Relaxed structures: Cmcm ZrGe2(021) on Fm-3m Al(100)

3 cells of ZrGe2(021) on 12 of Al(100), with [3-12] along [01-5]; the film is strained by −0.1% and −1.6% in the plane and +0.8% along its normal. The learned potential PET-MAD placed the film on the substrate, for up to three pairs of terminations. DFT then relaxed up to 6 Å on each side of the interface, with the rest of the substrate held and the rest of the film rigid, and the same atoms of each slab alone.

The strained slab of Cmcm ZrGe2(021) alone (48 Ge and 24 Zr atoms), relaxed in r2SCAN+rVV10:
72
Lattice="5.6254 8.4381 0 -5.6254 8.4381 0 0 0 25.92" pbc="T T F"
Ge -1.864 3.624 6.68
Ge 1.886 3.625 6.68
Ge 0.011 12.063 6.68
Ge -1.864 7.514 6.942
Ge 1.887 7.513 6.942
Ge 0.011 15.951 6.942
Zr 0.011 1.798 7.813
Zr -1.864 10.236 7.813
Zr 1.886 10.236 7.813
Zr 0.011 5.38 7.997
Zr -1.864 13.818 7.997
Zr 1.887 13.818 7.997
Ge -3.739 8.208 8.589
Ge 0.012 8.208 8.588
Ge 3.762 8.209 8.589
Ge -1.864 3.373 9.135
Ge 1.886 3.373 9.135
Ge 0.011 11.811 9.134
Ge -1.864 5.757 9.978
Ge 1.886 5.758 9.978
Ge 0.011 14.196 9.978
Ge 0.011 0.671 10.413
Ge -1.864 9.109 10.413
Ge 1.886 9.109 10.413
Zr 0.011 3.459 11.15
Zr -1.864 11.897 11.15
Zr 1.886 11.897 11.15
Zr -3.739 7.164 11.42
Zr 0.011 7.164 11.42
Zr 3.761 7.164 11.42
Ge -3.739 9.939 12.113
Ge 0.011 9.939 12.113
Ge 3.761 9.939 12.113
Ge -1.864 4.941 12.502
Ge 1.886 4.941 12.502
Ge 0.011 13.379 12.502
Ge -1.864 7.334 13.42
Ge 1.886 7.334 13.42
Ge 0.011 15.772 13.42
Ge 0.011 2.336 13.81
Ge -1.864 10.774 13.81
Ge 1.886 10.774 13.81
Zr 0.009 5.109 14.5
Zr -1.866 13.547 14.5
Zr 1.884 13.547 14.5
Zr -3.74 8.823 14.742
Zr 0.01 8.823 14.742
Zr 3.76 8.823 14.742
Ge -1.864 3.167 15.499
Ge 1.886 3.167 15.499
Ge 0.011 11.605 15.499
Ge -1.866 6.507 15.953
Ge 1.884 6.507 15.953
Ge 0.009 14.945 15.953
Ge 0.01 0.48 16.784
Ge -1.865 8.919 16.784
Ge 1.885 8.919 16.784
Ge 0.014 4.08 17.341
Ge -1.861 12.518 17.341
Ge 1.889 12.518 17.341
Zr -3.741 6.885 17.938
Zr 0.009 6.885 17.938
Zr 3.759 6.885 17.938
Zr -3.739 10.505 18.109
Zr 0.011 10.505 18.109
Zr 3.761 10.505 18.109
Ge -1.861 4.781 18.956
Ge 1.889 4.781 18.956
Ge 0.014 13.219 18.956
Ge 0.012 0.249 19.264
Ge -1.863 8.687 19.264
Ge 1.887 8.687 19.264
